Relaxed structures: amorphous Ni69B31

A learned potential made each cell by melting and quenching, and DFT then relaxed it at 0 K.

A cell of the glass, with its volume free (B30Ni67), relaxed in r2SCAN:
97
Lattice="9.5999 0 0 0 9.5999 0 0 0 9.5999" pbc="T T T"
Ni 0.16 2.583 0.203
B 5.435 8.385 0.166
Ni 9.421 4.994 0.266
Ni 3.448 8.293 0.281
Ni 9.119 9.43 0.312
B 3.518 0.708 0.504
B 8.119 1.558 0.517
Ni 7.048 5.427 0.513
Ni 1.66 0.723 0.703
B 6.38 1.916 0.915
Ni 1.95 4.136 0.997
Ni 7.104 7.815 1.001
Ni 5.38 3.785 1.088
Ni 3.7 5.925 1.116
Ni 1.123 7.497 1.115
B 8.734 6.568 1.298
Ni 5.142 0.344 1.422
Ni 7.843 3.334 1.641
Ni 3.391 2.173 1.87
B 0.182 3.698 1.886
B 3.622 4.192 2.048
Ni 7.415 0.461 2.092
Ni 5.005 7.65 2.162
B 0.847 9.259 2.179
Ni 9.582 1.534 2.317
B 2.963 7.322 2.284
Ni 2.988 9.344 2.536
Ni 0.312 5.587 2.573
Ni 8.827 8.115 2.609
Ni 5.873 2.233 2.85
Ni 7.507 6.065 2.9
B 6.66 4.214 3.01
Ni 5.093 5.354 2.973
B 6.813 8.147 3.007
Ni 1.47 3.386 3.321
Ni 2.687 5.538 3.313
B 4.133 1.355 3.581
Ni 1.409 7.661 3.582
Ni 5.509 9.47 3.842
Ni 3.949 3.452 3.906
Ni 8.586 3.846 3.972
B 9.253 6.842 4.069
Ni 0.181 0.033 4.213
Ni 2.203 1.269 4.192
B 0.158 2.022 4.194
Ni 7.795 1.376 4.286
Ni 3.638 7.691 4.278
B 6.779 3.02 4.415
Ni 5.844 7.057 4.424
Ni 7.635 8.566 4.891
B 2.436 4.181 4.97
Ni 0.875 5.463 5.012
Ni 6.15 4.687 5.123
B 1.968 8.914 5.052
Ni 5.335 1.92 5.169
Ni 8.059 6.063 5.348
Ni 3.973 5.558 5.454
B 5.461 8.613 5.624
Ni 0.76 3.051 5.691
Ni 3.729 0.028 5.759
Ni 0.195 7.857 5.793
B 8.592 0.57 5.944
Ni 3.151 2.469 5.985
B 8.948 4.46 6.02
Ni 7.664 2.887 6.206
Ni 2.398 7.26 6.309
Ni 1.016 0.613 6.426
Ni 6.557 0.523 6.542
Ni 6.369 7.245 6.76
Ni 2.341 4.624 6.933
B 5.337 5.431 6.991
B 8.311 6.964 7.047
B 4.672 1.329 7.103
Ni 5.39 3.371 7.169
Ni 0.32 5.949 7.342
B 3.687 6.09 7.395
Ni 8.339 8.842 7.476
Ni 7.296 5.153 7.574
B 3.59 2.625 7.815
Ni 9.256 3.753 7.8
Ni 4.93 8.871 7.807
Ni 8.728 1.465 7.858
Ni 1.671 2.52 8
B 3.137 7.922 7.962
Ni 2.953 0.551 8.164
Ni 1.163 8.365 8.269
B 0.858 0.721 8.495
B 6.79 7.972 8.596
B 1.328 4.422 8.687
Ni 3.784 4.288 8.849
B 5.785 4.543 8.814
Ni 2.244 6.231 8.831
Ni 5.127 6.537 8.779
Ni 7.144 2.989 8.912
Ni 8.696 7.118 9.021
Ni 6.789 0.374 9.122
Ni 4.817 1.882 9.142

A cell of the glass, with its volume free (B32Ni71), relaxed in r2SCAN:
103
Lattice="9.7821 0 0 0 9.7821 0 0 0 9.7821" pbc="T T T"
B 3.633 1.639 0.003
Ni 7.326 6.304 0.304
Ni 5.536 8.26 0.315
Ni 3.914 3.599 0.441
Ni 3.14 8.295 0.392
Ni 7.877 8.683 0.428
B 0.604 1.129 0.455
Ni 4.967 5.875 0.481
Ni 0.503 8.871 0.666
Ni 1.739 4.35 0.769
B 8.219 4.394 0.751
Ni 9.713 2.87 1.079
B 5.7 3.787 1.314
B 3.195 5.554 1.308
Ni 4.304 0.554 1.407
Ni 7.388 2.652 1.368
Ni 1.575 6.843 1.437
Ni 2.286 1.961 1.522
Ni 8.973 7.054 1.851
Ni 6.592 0.146 1.963
B 1.309 0.263 1.989
Ni 9.045 0.74 1.958
Ni 7.024 4.967 2.282
B 4.971 8.72 2.332
Ni 9.584 4.834 2.374
Ni 4.009 7.051 2.383
Ni 6.542 7.455 2.536
B 8.203 8.717 2.522
B 1.176 3.355 2.613
Ni 4.57 4.735 2.628
Ni 5.367 2.363 2.702
Ni 2.937 9.226 2.936
Ni 2.133 5.243 3.04
B 7.245 1.585 3.08
B 3.524 1.333 3.162
B 0.583 6.615 3.23
Ni 0.576 8.686 3.303
Ni 8.703 2.777 3.504
Ni 3.077 3.128 3.631
Ni 1.224 1.365 3.659
B 6.847 6.068 3.929
Ni 5.044 0.296 4.04
Ni 8.318 0.156 4.093
B 4.488 8.16 4.14
Ni 8.479 7.367 4.201
Ni 2.67 7.235 4.315
Ni 8.508 5.015 4.416
Ni 6.206 4.114 4.482
B 4.718 2.348 4.565
Ni 0.964 3.736 4.556
Ni 4.934 6.262 4.585
B 2.727 5.012 4.927
Ni 6.49 8.402 5.031
B 0.344 0.322 5.122
Ni 6.791 1.807 5.064
Ni 0.88 5.991 5.124
Ni 2.294 9.39 5.331
B 7.941 3.414 5.355
Ni 9.448 2.125 5.734
Ni 4.133 3.868 5.701
Ni 2.354 2.017 5.781
Ni 0.199 8.255 5.828
Ni 6.982 6.213 5.902
B 9.003 6.38 6.102
B 1.974 7.492 6.102
B 6.177 0.141 6.25
Ni 4.713 1.453 6.347
Ni 4.456 8.629 6.276
Ni 8.283 0.115 6.43
B 5.289 5.337 6.396
B 8.071 7.882 6.519
Ni 9.257 4.454 6.628
Ni 3.419 6.24 6.575
Ni 1.962 4.197 6.792
Ni 6.702 3.923 6.901
B 2.98 0.499 7.065
Ni 0.897 0.575 7.13
B 8.952 1.756 7.597
Ni 0.852 6.411 7.571
Ni 6.835 1.483 7.696
Ni 2.469 8.363 7.762
Ni 6.657 8.668 7.811
B 5.363 2.796 7.892
Ni 8.177 6.417 7.945
Ni 3.332 2.359 8.037
Ni 4.397 4.512 8.015
Ni 5.689 6.478 8.027
Ni 9.418 8.573 8.171
B 0.688 4.453 8.308
Ni 4.5 0.084 8.502
B 4.279 7.759 8.504
Ni 0.916 2.478 8.614
Ni 8.567 3.516 8.68
B 2.484 4.065 8.704
Ni 2.816 6.098 9.085
B 1.302 7.517 9.246
Ni 2.165 0.485 9.258
Ni 8.53 1.046 9.35
Ni 6.425 4.194 9.334
B 6.529 0.196 9.459
B 9.122 7.303 9.594
Ni 5.61 1.946 9.731
Ni 9.662 5.478 9.749

A cell of the glass, with its volume free (B30Ni67), relaxed in r2SCAN:
97
Lattice="9.5896 0 0 0 9.5896 0 0 0 9.5896" pbc="T T T"
B 2.407 8.311 0.194
Ni 0.489 9.284 0.312
Ni 6.482 2.817 0.596
Ni 5.692 8.602 0.801
B 8.485 2.657 0.942
Ni 8.102 4.772 0.879
Ni 1.028 7.092 0.856
Ni 4.616 1.118 1.002
Ni 4.027 4.836 1.079
B 0.487 5.252 1.094
Ni 2.715 2.618 1.438
Ni 3.621 7.194 1.399
Ni 8.154 8.185 1.515
B 1.478 1.034 1.566
B 4.653 2.999 1.589
Ni 5.94 6.27 1.712
Ni 0.486 3.545 1.997
Ni 2.953 9.347 2.035
Ni 6.77 0.877 2.169
Ni 9.212 1.157 2.261
Ni 1.978 5.613 2.494
Ni 9.13 6.191 2.636
B 4.922 9.574 2.606
Ni 7.787 3.093 2.738
B 7.403 5.173 2.697
B 6.466 8.491 2.665
Ni 5.72 4.09 2.796
B 4.215 5.81 2.891
Ni 0.804 8.575 2.862
Ni 4.425 1.858 3.288
B 2.611 7.675 3.297
Ni 1.781 1.718 3.445
Ni 3.437 4.037 3.39
Ni 4.679 7.774 3.493
B 1.496 3.648 3.65
B 1.082 6.868 3.791
Ni 6.912 6.853 3.752
Ni 8.154 9.046 3.771
B 7.789 1.443 3.856
Ni 5.884 0.246 4.372
Ni 2.987 9.39 4.405
Ni 9.34 2.737 4.565
Ni 7.839 4.681 4.568
Ni 1.007 5.164 4.717
Ni 3.271 6.337 4.819
B 4.475 3.251 4.851
Ni 5.375 5.109 4.86
Ni 0.519 0.345 4.982
Ni 6.428 2.675 4.952
Ni 8.94 6.859 5.014
B 5.321 7.024 5.275
Ni 2.419 3.271 5.394
B 2.143 1.348 5.481
Ni 1.475 7.743 5.6
B 6.976 6.176 5.686
B 8.82 8.649 5.691
Ni 7.815 0.875 5.835
Ni 4.166 1.528 5.759
Ni 6.856 8.191 5.86
Ni 4.463 8.55 6.142
B 8.031 2.932 6.277
B 5.814 0.458 6.412
Ni 9.381 4.441 6.541
B 0.509 6.33 6.673
Ni 0.41 2.037 6.838
Ni 4.576 3.766 6.806
Ni 6.915 4.57 6.834
Ni 2.37 0.043 6.918
Ni 2.159 5.175 7.004
B 2.985 7.377 6.986
Ni 4.675 6.254 7.063
Ni 8.253 6.869 7.277
Ni 6.418 2.165 7.525
Ni 9.139 9.297 7.531
B 8.264 1.512 7.655
Ni 2.547 2.529 7.73
Ni 4.55 0.844 7.995
B 0.883 3.687 8.011
Ni 1.298 7.676 8.058
Ni 6.641 9.093 8.088
B 1.111 0.696 8.228
B 3.623 4.519 8.343
Ni 8.424 3.325 8.495
B 7.685 5.222 8.513
Ni 4.005 8.299 8.577
Ni 0.092 5.569 8.698
Ni 5.705 4.942 8.919
Ni 3.027 6.272 8.942
Ni 4.361 2.923 9.126
B 8.397 8.354 9.113
B 6.039 1.002 9.321
Ni 7.092 6.899 9.311
Ni 2.638 0.666 9.412
Ni 8.005 0.934 9.537
Ni 0.673 2.155 9.537
B 5.041 6.778 9.487
Ni 1.905 4.286 9.563

A cell of the glass, with its volume free (B32Ni71), relaxed in r2SCAN:
103
Lattice="9.7954 0 0 0 9.7954 0 0 0 9.7954" pbc="T T T"
B 7.245 5.494 0.171
Ni 9.549 9.389 0.259
Ni 3.268 2.017 0.576
Ni 4.097 9.174 0.58
Ni 1.135 3.118 0.737
Ni 7.532 7.453 0.745
B 6.042 8.844 0.683
Ni 5.732 1.08 1.092
Ni 7.012 3.631 1.142
B 0.284 1.323 1.21
B 3.824 5.499 1.223
Ni 1.795 6.121 1.323
B 0.865 8.063 1.261
Ni 1.923 0.06 1.438
Ni 5.069 7.097 1.484
B 2.847 7.854 1.455
Ni 8.058 1.282 1.727
B 4.846 2.881 1.653
B 8.138 5.384 1.713
B 2.016 1.961 2.162
Ni 0.12 4.674 2.198
Ni 3.007 3.804 2.349
Ni 9.324 6.984 2.414
Ni 5.298 4.666 2.516
Ni 6.229 8.838 2.603
Ni 3.91 1.36 2.716
Ni 9.515 9.449 2.731
Ni 0.216 2.387 2.941
Ni 3.828 8.714 3.028
Ni 6.182 2.306 3.148
Ni 3.396 6.213 3.085
Ni 7.057 6.401 3.1
Ni 1.568 7.897 3.217
B 8.002 8.234 3.277
Ni 7.964 4.144 3.446
B 1.072 5.964 3.37
B 8.188 2.128 3.487
B 5.219 7.115 3.468
Ni 1.783 0.687 3.698
B 5.401 0.482 3.825
Ni 7.426 0.364 4.058
Ni 1.26 4.137 4.29
B 3.152 4.601 4.297
B 6.162 3.984 4.387
Ni 4.32 2.979 4.515
Ni 4.881 5.373 4.836
Ni 9.337 5.923 4.78
B 2.609 8.504 4.796
Ni 3.755 0.389 4.931
Ni 6.553 7.84 4.909
Ni 9.479 1.199 4.981
Ni 8.897 8.45 5.019
Ni 2.037 6.331 5.15
Ni 4.189 7.525 5.099
Ni 7.38 2.61 5.234
Ni 2.111 2.192 5.595
Ni 1.136 9.323 5.682
Ni 7.07 5.332 5.775
Ni 5.834 0.899 5.869
B 7.864 0.579 6.009
Ni 9.644 3.162 6.124
B 4.084 1.941 6.248
B 1.047 4.839 6.214
B 8.163 6.975 6.18
Ni 3.028 4.374 6.333
Ni 5.46 3.446 6.632
B 7.757 3.765 6.725
B 6.213 7.08 6.739
Ni 4.954 8.72 6.775
B 0.976 1.375 6.869
Ni 2.594 7.86 6.993
Ni 2.96 0.412 7.149
Ni 7.354 8.761 7.072
Ni 9.165 5.252 7.164
Ni 4.563 6.134 7.231
Ni 9.751 7.688 7.286
Ni 9.205 0.371 7.531
Ni 7.356 1.892 7.565
B 1.177 9.306 7.62
Ni 1.692 5.885 7.849
Ni 3.368 2.584 7.958
B 8.876 3.383 8.019
Ni 1.083 3.534 8.122
B 4.434 4.337 8.091
Ni 7.544 6.574 8.214
Ni 5.15 0.724 8.402
B 3.834 8.695 8.391
Ni 7.014 4.112 8.487
Ni 5.646 7.869 8.84
B 8.478 8.274 8.756
Ni 1.357 1.194 8.884
B 3.236 0.595 9.085
Ni 1.919 8.553 9.245
Ni 7.301 0.012 9.329
Ni 5.191 2.98 9.433
Ni 3.451 6.845 9.401
Ni 8.923 2.085 9.468
B 6.921 2.014 9.57
Ni 3.014 4.441 9.558
B 1.116 5.042 9.552
Ni 5.317 5.4 9.607
Ni 9.794 6.889 9.615
Ni 9.031 4.573 9.71

A cell of the glass, with its volume free (B30Ni67), relaxed in r2SCAN:
97
Lattice="9.5978 0 0 0 9.5978 0 0 0 9.5978" pbc="T T T"
Ni 4.127 0.299 0.133
Ni 6.451 8.849 0.074
B 2.5 1.778 0.162
B 6.49 3.56 0.275
Ni 3.345 3.93 0.392
Ni 8.512 3.45 0.618
B 6.174 6.691 0.6
Ni 6.805 1.655 0.674
Ni 8.678 9.514 0.84
Ni 8.287 7.092 0.912
Ni 1.806 0.044 1.258
Ni 1.191 4.334 1.294
B 9 5.281 1.425
Ni 6.977 5.081 1.515
Ni 3.151 7.667 1.644
B 8.641 1.716 1.767
Ni 5.247 3.401 1.783
B 2.693 5.558 1.787
B 0.361 8.287 1.812
B 5.32 1.326 1.941
Ni 3.438 1.927 1.88
Ni 4.716 5.788 1.932
Ni 1.03 2.171 2.276
Ni 0.827 6.49 2.317
Ni 6.183 7.786 2.252
B 8.149 8.235 2.617
Ni 6.927 0.46 2.722
Ni 7.354 2.879 2.861
Ni 4.296 9.511 2.88
Ni 2.783 3.943 3.009
Ni 9.385 0.145 3.124
B 2.376 0.799 3.094
Ni 9.178 4.329 3.148
B 4.427 7.571 3.192
B 6.021 4.518 3.309
Ni 7.88 6.331 3.349
Ni 1.923 8.53 3.53
B 9.107 2.306 3.592
Ni 3.042 6.267 3.661
Ni 5.377 2.192 3.891
B 1.152 3.334 3.927
Ni 5.532 6.344 4.237
Ni 4.46 4.255 4.549
Ni 7.595 8.615 4.51
Ni 1.098 1.403 4.605
Ni 1.141 5.238 4.699
Ni 0.044 7.415 4.65
Ni 3.415 1.017 4.861
B 8.704 5.395 4.913
Ni 5.624 0.178 5.013
Ni 7.936 1.383 4.965
Ni 3.872 8.079 5.126
B 2.019 7.135 5.181
B 9.358 9.449 5.17
Ni 6.9 4.155 5.273
Ni 9.26 3.393 5.41
B 5.881 7.929 5.446
Ni 2.385 3.255 5.615
B 4.384 2.575 5.688
Ni 7.358 6.657 5.796
Ni 1.606 8.954 5.944
Ni 3.134 5.71 6
B 2.223 1.229 6.448
B 0.872 4.553 6.519
Ni 6.041 1.86 6.63
B 8.059 2.386 6.694
Ni 0.141 1.147 6.779
Ni 0.946 6.551 6.909
Ni 5.151 6.665 6.857
Ni 8.846 8.44 6.855
Ni 4.694 4.101 6.969
Ni 8.555 5.183 7.017
Ni 4.118 0.304 7.106
B 6.462 5.203 7.052
Ni 6.402 8.838 7.151
Ni 2.932 7.679 7.511
Ni 2.878 2.389 7.891
Ni 0.026 3.296 7.881
Ni 2.186 4.598 7.884
Ni 7.113 3.568 8.003
B 3.754 5.797 8.044
B 8.998 6.891 8.127
Ni 7.784 1.014 8.212
Ni 1.951 0.241 8.313
B 5.689 0.675 8.403
Ni 7.073 6.75 8.362
B 9.544 0.058 8.456
B 8.168 8.47 8.734
Ni 5.045 2.495 8.869
Ni 5.455 5.098 9.078
Ni 0.098 5.416 9.132
B 1.541 3.316 9.231
Ni 4.597 7.369 9.21
Ni 0.716 7.96 9.317
B 2.796 8.344 9.398
Ni 2.426 6.24 9.527
Ni 0.422 1.683 9.579

A cell of the glass, with its volume free (B32Ni71), relaxed in r2SCAN:
103
Lattice="9.7633 0 0 0 9.7633 0 0 0 9.7633" pbc="T T T"
B 5.887 2.934 0.167
Ni 8.908 0.487 0.335
Ni 6.756 4.753 0.315
Ni 1.803 4.978 0.315
Ni 9.744 2.988 0.433
Ni 4.443 9.098 0.423
B 3.281 0.978 0.548
Ni 9.207 5.491 0.74
Ni 0.949 7.366 0.655
Ni 8.411 7.815 0.673
Ni 3.358 7.106 0.902
Ni 1.774 9.567 1.028
Ni 7.499 2.387 1.086
Ni 2.659 2.816 1.23
Ni 5.047 1.454 1.293
B 7.439 6.324 1.428
Ni 6.787 9.553 1.444
B 8.539 3.961 1.653
Ni 5.406 6.143 1.711
Ni 4.973 3.739 1.928
B 5.223 8.159 1.931
B 1.306 6.054 2.072
B 8.436 0.98 2.276
Ni 9.491 9.023 2.4
Ni 0.856 1.556 2.509
Ni 0.784 4.18 2.47
Ni 3.091 5.268 2.467
Ni 3.228 0.624 2.744
Ni 9.243 6.635 2.739
Ni 7.144 4.774 2.847
Ni 2.043 7.799 2.816
Ni 6.977 7.585 2.959
Ni 6.53 1.818 3.148
B 4.517 2.14 3.065
Ni 8.72 2.796 3.177
B 5.01 5.261 3.405
B 1.383 9.627 3.441
B 7.442 9.676 3.393
Ni 4.427 7.225 3.56
Ni 5.426 9.456 3.65
Ni 2.827 3.144 3.654
B 0.735 2.955 4.036
Ni 9.095 0.601 4.315
Ni 1.237 5.852 4.297
B 7.325 3.273 4.376
Ni 5.359 3.603 4.4
B 8.312 6.753 4.388
Ni 8.849 4.804 4.622
B 2.685 7.068 4.592
Ni 0.39 8.212 4.626
Ni 3.533 5.174 4.834
Ni 2.909 9.033 4.806
Ni 1.662 1.375 4.929
Ni 6.427 6.027 4.905
Ni 4.227 1.568 4.975
B 5.688 7.919 5.004
Ni 7.589 8.568 5.051
Ni 6.833 1.288 5.335
Ni 9.082 2.501 5.702
Ni 1.499 3.789 5.651
B 3.828 3.494 5.772
Ni 4.147 7.154 5.951
Ni 6.992 3.692 6.19
B 3.225 0.551 6.288
B 0.812 5.513 6.342
Ni 8.881 6.845 6.277
B 9.225 8.908 6.26
Ni 5.14 9.399 6.255
Ni 1.725 7.294 6.391
B 0.942 2.031 6.752
Ni 5.085 4.96 6.814
B 7.159 5.576 6.805
B 3.192 8.642 6.928
Ni 1.266 9.754 6.91
Ni 2.884 2.367 7.039
Ni 8.935 4.596 6.986
Ni 6.378 7.381 7.023
B 7.432 1.821 7.087
Ni 5.344 2.31 7.064
Ni 7.471 9.595 7.192
Ni 2.719 5.104 7.434
Ni 9.262 1.362 7.916
Ni 0.922 3.514 8.069
Ni 3.915 0.362 8.163
Ni 9.303 8.414 8.228
Ni 0.605 6.135 8.27
Ni 4.253 7.265 8.283
B 5.687 8.967 8.302
B 5.674 3.908 8.424
B 5.892 5.824 8.447
Ni 7.63 3.125 8.54
Ni 7.95 6.203 8.549
Ni 2.194 8.379 8.67
B 9.152 4.486 8.893
Ni 6.381 1.009 8.985
B 2.645 3.596 8.963
B 2.516 6.45 8.966
Ni 1.785 1.528 9.066
Ni 4.196 2.517 9.112
B 0.724 9.65 9.074
B 7.463 9.03 9.168
Ni 4.222 4.999 9.48
Ni 6.189 7.471 9.664
